Relaxed surfaces of HoIrOs3P12 (R-3)

Miller indices refer to the conventional cell with roughly a = 11.4 Å, c = 7.0 Å. A slab's termination, or an adsorbate's site, needn't be the most stable one. Unless it was free, the lattice is the bulk crystal's, which may come from another functional.

A (02-21) slab (3 Ho, 3 Ir, 9 Os and 36 P atoms), relaxed in r2SCAN with the first 17 atoms held:
51
Lattice="8.0802 0 0 -0.0198 8.0802 0 0 0 26.3327" pbc="T T F"
P 2.869 0.011 11.71
P 4.038 2.887 11.748
P 4.044 5.178 11.743
P 5.202 8.075 11.719
Os 2.02 2.015 12.589
Os 6.06 2.015 12.589
Ir 2.01 6.055 12.589
Os 6.05 6.055 12.589
P 0.002 1.143 13.43
P 8.057 6.932 13.435
P 1.171 4.019 13.468
P 6.898 4.035 13.459
P 2.897 1.169 14.607
P 5.188 1.164 14.595
Ho 4.04 4.03 14.609
P 2.892 6.896 14.623
P 5.183 6.891 14.611
P 1.117 4.039 7.832
P 6.942 4.048 7.816
P 8.072 1.069 7.928
P 8.05 7.018 7.952
Os 1.961 2.048 8.633
Os 1.949 6.047 8.629
Os 6.09 6.032 8.633
Ir 6.107 2.049 8.676
P 2.887 0.003 9.384
P 4.024 2.92 9.395
P 4.02 5.165 9.39
P 5.165 8.068 9.381
P 1.15 5.224 10.543
Ho 8.076 0.026 10.581
P 1.173 2.857 10.564
P 6.924 2.883 10.594
P 6.901 5.234 10.559
P 0.024 1.175 15.724
P 1.158 4.028 15.776
P 6.932 4.058 15.765
P -0.006 6.899 15.782
Ir 6.072 2.024 16.605
Os 2.013 1.988 16.668
Os 6.062 6.048 16.665
Os 2.021 6.069 16.708
P 4.037 2.99 17.24
P 4.05 5.08 17.247
P 2.972 8.079 17.343
P 5.121 8.071 17.51
Ho 7.971 0.17 18.205
P 1.022 5.032 18.579
P 6.933 5.087 18.704
P 1.109 2.813 18.758
P 6.883 2.794 18.771

A (4-3-11) slab (4 Ho, 4 Ir, 12 Os and 48 P atoms), relaxed in r2SCAN with the first 27 atoms held:
68
Lattice="8.0802 0 0 4.0005 12.7852 0 0 0 26.9909" pbc="T T F"
P 2.839 8.034 11.49
P 5.192 8.016 11.494
P 6.918 4.952 11.673
P 9.209 4.951 11.661
P 4.038 2.367 12.057
P 3.997 10.79 12.383
Os 2.02 1.274 12.58
Os 6.06 1.274 12.58
Ho 8.06 7.666 12.58
P 4.044 4.542 12.777
P 8.082 0.18 13.102
P 6.912 10.381 13.498
P 9.203 10.38 13.486
P 2.849 7.316 13.666
P 5.202 7.298 13.669
Ir 2.01 5.107 13.856
Os 6.05 5.107 13.856
P 1.171 2.897 14.047
P 6.898 2.915 14.044
P 6.898 12.619 14.227
P 9.189 12.617 14.214
P 4.019 10.033 14.611
P 8.057 5.671 14.936
Ho 4.04 2.547 15.133
Os 6.04 8.94 15.133
Os 10.08 8.94 15.133
P 4.024 12.208 15.33
P 8.053 2.008 7.771
P 6.968 4.724 8.713
P 9.174 4.687 8.745
Os 1.879 2.441 8.828
P 5.183 0.343 8.938
Ir 6.155 2.507 8.877
P 2.996 0.406 8.999
P 4.033 7.582 9.079
P 4.007 9.897 9.631
P 8.057 7.54 9.668
P 4.017 3.108 9.777
Os 2.053 6.396 10.018
Os 5.995 6.401 10.011
Ho 8.028 0.006 10.214
P 8.064 9.53 10.348
P 4.02 5.206 10.529
P 1.157 2.697 10.932
P 6.92 2.726 10.968
P 6.882 12.4 11.096
P 9.212 12.382 11.09
Ir 5.975 10.222 11.339
Os 10.124 10.229 11.32
P 8.065 7.838 15.424
P 2.884 5.245 16.073
P 5.198 5.242 16.066
P 1.172 2.163 16.183
P 6.934 2.18 16.185
Ir 10.128 12.772 16.394
P 6.991 10.652 16.462
Os 5.969 12.738 16.452
P 9.155 10.604 16.572
P 2.899 7.432 16.819
P 5.132 7.461 16.838
P 8.087 4.886 17.076
Ho 4.012 10.242 17.253
P 4.047 0.709 17.406
Os 1.938 3.725 17.559
Os 6.149 3.725 17.568
P 8.122 0.35 18.038
P 4.051 2.757 18.032
P 8.085 2.592 18.665

A (10-11) slab (2 Ho, 2 Ir, 6 Os and 24 P atoms), relaxed in r2SCAN with the first 14 atoms held:
34
Lattice="6.9919 0 0 -2.323 6.5948 0 0 0 25.9733" pbc="T T F"
P -1.333 4.494 10.906
P 0 6.357 10.901
P 5.995 0.701 11.719
Ir 1.173 1.657 11.742
Os 3.507 4.954 11.742
P 3.342 2.613 11.765
P 0.023 3.552 12.583
P 1.356 5.415 12.578
P 4.657 1.675 13.391
P 1.354 0.501 13.804
P 4.659 5.178 13.786
Os 3.507 0.016 14.602
Os -1.15 3.314 14.602
Ho 2.346 3.314 14.602
P -0.015 4.974 7.877
P 2.3 1.948 8.035
P 3.615 3.826 8.038
Os 3.377 0.007 8.922
Os -1.187 3.411 8.925
Ho 4.625 6.472 9.157
P 0.993 2.808 9.664
P 2.329 4.712 9.698
P 4.682 1.645 10.044
P 0.021 1.457 15.421
P 3.328 6.159 15.372
P 0.037 4.945 15.885
P 3.365 1.176 16.684
P 4.7 3.027 16.665
P 1.49 3.896 17.241
Os 1.161 1.636 17.35
Ir 3.535 4.969 17.257
P -1.4 5.976 17.354
P 4.74 0.228 18.224
P 5.995 2.037 18.253

A (11-20) slab (2 Ho, 2 Ir, 6 Os and 24 P atoms), relaxed in r2SCAN with the first 14 atoms held:
34
Lattice="6.9919 0 0 2.3459 6.6109 0 0 0 25.9489" pbc="T T F"
Ir 3.496 0 11.354
Os 1.173 3.305 11.354
Ho 4.669 3.305 11.354
P 6.98 1.436 12.164
P 3.672 6.112 12.17
P 6.992 4.934 12.572
P 3.677 1.205 13.388
P 2.356 3.077 13.377
Os 5.83 1.653 14.207
P 5.659 4.004 14.187
Os 3.507 4.958 14.207
P 8.348 5.913 14.228
P 2.313 0.229 15.038
P 0.992 2.101 15.027
P 8.332 4.564 7.748
P 7.092 6.343 7.783
P 0.898 0.631 8.596
Os 5.837 1.641 8.637
Os 3.497 4.972 8.632
P 3.806 2.697 8.722
P 6.999 3.552 9.3
P 5.682 5.416 9.29
P 2.336 1.671 10.068
P 5.66 0.486 10.547
P 2.348 5.166 10.551
P 6.999 4.981 15.874
P 4.654 1.85 16.287
P 3.342 3.765 16.27
Ho 6.902 0 16.783
Os 3.365 0.012 17.024
Ir 1.175 3.258 16.955
P 4.789 4.603 17.763
P 6.009 2.78 17.945
P 1.954 1.423 18.13
